Relaxed surfaces of Al4GeSiBe2N8 (P1)

Miller indices refer to the conventional cell with roughly a = 6.0 Å, b = 5.2 Å, c = 4.9 Å, alpha = 90.0°, beta = 90.0°, gamma = 90.0°. A slab's termination, or an adsorbate's site, needn't be the most stable one. Unless it was free, the lattice is the bulk crystal's, which may come from another functional.

A (010) slab (8 Al, 4 Be, 2 Ge, 16 N and 2 Si atoms), relaxed in r2SCAN with the first 16 atoms held:
32
Lattice="4.8664 0 0 -0.0065 6.0351 0 0 0 22.7201" pbc="T T F"
N 2.986 3.812 9.512
Ge 4.862 0.753 9.616
Al 0.015 3.765 9.572
N 3.001 0.706 9.656
N 0.655 5.282 10.442
Be 2.419 5.265 10.442
N 0.559 2.258 10.538
Al 2.448 2.292 10.505
Be 0.006 2.275 12.23
N 2.986 5.193 12.188
Al 0.016 5.251 12.182
N 3.074 2.34 12.269
N 0.681 3.717 13.039
Al 2.449 0.747 13.072
N 0.555 0.795 13.063
Si 2.439 3.767 13.061
N 3.026 5.209 7.032
N 3.178 2.335 7.124
Al 4.806 5.248 7.126
Be 4.755 2.286 7.304
N 0.592 0.807 7.794
Al 2.49 0.783 7.784
N 0.713 3.709 7.764
Si 2.5 3.739 7.783
N 3.011 3.822 14.758
Ge 0.053 0.714 14.917
N 3.039 0.697 14.906
Al 0.047 3.79 14.866
Be 2.301 5.278 15.347
Al 2.355 2.275 15.535
N 0.746 5.269 15.634
N 0.583 2.26 15.736

A (110) slab (12 Al, 6 Be, 3 Ge, 24 N and 3 Si atoms), relaxed in r2SCAN with the first 16 atoms held:
48
Lattice="4.8664 0 0 -0.0048 7.9795 0 0 0 25.1352" pbc="T T F"
N 0.555 3.438 10.91
Al 2.449 3.408 10.947
N 2.992 1.628 11.319
Al 0.023 1.667 11.277
Al 2.45 6.312 11.945
N 0.561 6.308 11.992
Ge -0.003 4.567 12.28
N 3.002 4.557 12.341
N 0.687 1.069 12.928
Si 2.445 1.121 12.913
N 3.075 7.503 13.247
Be 0.008 7.429 13.26
N 0.663 3.969 13.89
Be 2.427 3.956 13.901
N 2.994 2.248 14.149
Al 0.023 2.252 14.226
N 0.595 7.943 6.923
Al 2.359 7.845 7.201
N 3.03 6.183 7.399
Al 4.818 6.337 7.477
N 0.586 2.948 7.994
Ge 0.055 1.232 8.212
N 3.066 1.205 8.193
Al 2.358 2.878 8.164
N 0.701 5.622 8.971
Si 2.454 5.673 8.976
Be 0.037 3.979 9.297
N 3.103 4.091 9.287
N 0.655 0.572 9.875
Be 2.394 0.529 10.066
N 2.987 6.836 10.173
Al 0.023 6.84 10.313
N 0.551 6.889 14.833
Al 2.444 6.825 14.914
Al 0.012 5.124 15.226
N 2.979 5.052 15.192
N 0.59 1.752 15.929
Al 2.469 1.759 15.985
Ge 0.02 0.026 16.323
N 3.027 0 16.279
Be 4.773 2.98 16.881
N 0.719 4.459 16.882
Si 2.503 4.503 16.888
N 3.197 2.981 17.075
Be 2.343 7.127 17.605
N 0.762 7.341 17.823
N 3.045 5.698 17.986
Al 4.827 5.75 18.005

A (1-10) slab (12 Al, 6 Be, 3 Ge, 24 N and 3 Si atoms), relaxed in r2SCAN with the first 16 atoms held:
48
Lattice="4.8664 0 0 -0.0082 7.9821 0 0 0 25.092" pbc="T T F"
N 0.547 5.747 10.933
Al 2.441 5.705 10.908
Be -0.002 7.412 11.271
N 3.065 7.435 11.342
N 0.655 2.874 11.886
Be 2.419 2.861 11.875
N 2.994 4.492 12.246
Ge 4.856 4.553 12.247
N 0.672 7.973 12.826
Si 2.439 0.014 12.876
N 2.986 1.664 13.148
Al 0.016 1.711 13.181
N 0.552 5.088 13.928
Al 2.442 5.135 13.925
Al 0.008 6.859 14.184
N 2.98 6.935 14.169
N 0.592 1.234 7.027
Al 2.373 1.275 7.164
N 3.182 2.832 7.502
Be 4.783 2.627 7.565
N 0.75 6.293 7.976
Be 2.311 6.352 8.242
Ge 0.041 7.917 8.184
N 3.026 7.883 8.266
N 0.699 3.417 8.894
Si 2.458 3.453 8.902
Al 0.022 5.143 9.14
N 2.998 5.105 9.226
N 0.553 0.514 9.997
Al 2.445 0.592 9.961
Al 0.012 2.276 10.215
N 2.98 2.392 10.281
Al 2.447 2.291 14.813
N 0.548 2.335 14.92
Be 4.821 3.964 15.106
N 3.058 4.008 15.319
Be 2.449 7.383 15.847
N 0.681 7.444 15.865
Ge 0.001 1.12 16.212
N 3.016 1.062 16.208
N 0.734 4.597 16.94
Si 2.488 4.639 16.886
Al 4.788 6.212 16.934
N 3.02 6.245 17.052
Al 2.363 1.862 17.704
N 0.588 1.671 17.908
Al 4.802 3.35 17.966
N 3.031 3.496 18.118

A (2-30) slab (28 Al, 14 Be, 7 Ge, 56 N and 7 Si atoms), relaxed in r2SCAN with the first 48 atoms held:
112
Lattice="4.8664 0 0 -0.0228 20.9048 0 0 0 26.0476" pbc="T T F"
N 0.672 8.905 11.43
N 2.977 10.609 11.43
N 2.972 15.977 11.437
Be 0.006 0.221 11.517
N 0.655 3.719 11.47
Be 2.419 3.705 11.462
N 2.994 5.376 11.518
Ge 4.856 5.437 11.507
Si 2.431 8.937 11.474
Al 0.008 10.661 11.454
N 0.544 14.118 11.55
Al 2.433 14.164 11.538
Al 0 15.906 11.466
N 0.532 19.427 11.499
Al 2.427 19.382 11.483
N 3.074 0.258 11.582
N 0.681 1.066 12.938
N 2.986 2.77 12.938
N 2.98 8.139 12.945
Si 2.439 1.098 12.982
Al 0.016 2.823 12.962
Al 2.442 6.326 13.045
Al 0.008 8.067 12.974
Al 2.435 11.543 12.99
N 0.54 11.589 13.006
Be -0.009 13.288 13.024
N 0.64 16.786 12.978
Be 2.404 16.771 12.969
N 2.98 18.443 13.025
Ge 4.841 18.503 13.015
N 0.552 6.28 13.057
N 3.059 13.324 13.09
N 0.666 14.133 14.445
N 2.971 15.837 14.445
Al 0.017 0.229 14.481
N 2.988 0.3 14.452
Al 2.443 3.705 14.498
N 0.548 3.75 14.514
Be -0.001 5.449 14.532
N 0.649 8.947 14.485
Be 2.412 8.933 14.477
N 2.988 10.604 14.533
Ge 4.849 10.665 14.522
Si 2.424 14.164 14.49
Al 0.002 15.889 14.469
N 3.067 5.486 14.598
N 0.538 19.346 14.565
Al 2.427 19.392 14.553
N 0.596 1.206 7.016
Al 2.376 1.263 7.142
N 3.181 2.861 7.161
Be 4.773 2.661 7.262
Ge 0.049 0.13 8.386
N 0.707 3.731 8.4
Si 2.485 3.748 8.43
N 3.035 0.113 8.469
N 3.017 5.391 8.505
N 0.568 14.232 8.517
N 0.735 19.402 8.485
Al 4.796 5.366 8.595
N 3.158 15.907 8.649
Al 2.35 14.312 8.651
Be 2.297 19.506 8.738
Be 4.758 15.709 8.778
Al 2.467 6.409 9.941
Ge 0.027 13.186 9.907
N 0.68 16.749 9.927
Si 2.44 16.781 9.912
Al 0.008 18.493 9.85
N 2.982 18.469 9.937
N 0.556 1.042 10.047
Al 2.447 1.102 10.013
Al 0.009 2.803 9.954
N 2.976 2.92 9.971
N 0.568 6.412 9.987
N 3.01 13.164 9.993
N 0.72 11.543 10.052
N 3.14 8.069 10.198
Be 2.286 11.663 10.248
Be 4.722 7.952 10.297
Al 4.761 7.975 15.785
N 2.991 8.012 15.911
Al 2.321 11.629 15.874
Be 4.812 18.453 15.948
N 0.684 1.121 16.021
Be 2.452 1.056 16.024
Ge 0.003 2.818 16.036
N 0.704 6.348 16.049
Si 2.475 6.405 16.017
N 2.985 13.359 16.003
Al 2.418 16.785 15.969
N 3.014 2.756 16.072
N 0.543 11.491 16.069
Al 0.024 13.272 16.053
N 0.519 16.825 16.067
N 3.041 18.551 16.127
Be 2.278 14.316 17.22
Al 4.788 0.11 17.304
Al 4.785 5.348 17.339
N 3.019 0.165 17.411
Al 2.357 3.83 17.386
N 3.012 5.516 17.456
N 0.72 14.156 17.49
Si 2.463 19.46 17.55
N 0.578 3.688 17.595
Ge 0.009 15.779 17.596
N 3.002 15.799 17.57
N 0.71 19.429 17.597
Al 4.777 18.377 18.828
Al 2.334 16.884 18.881
N 3.009 18.564 18.961
N 0.567 16.737 19.119
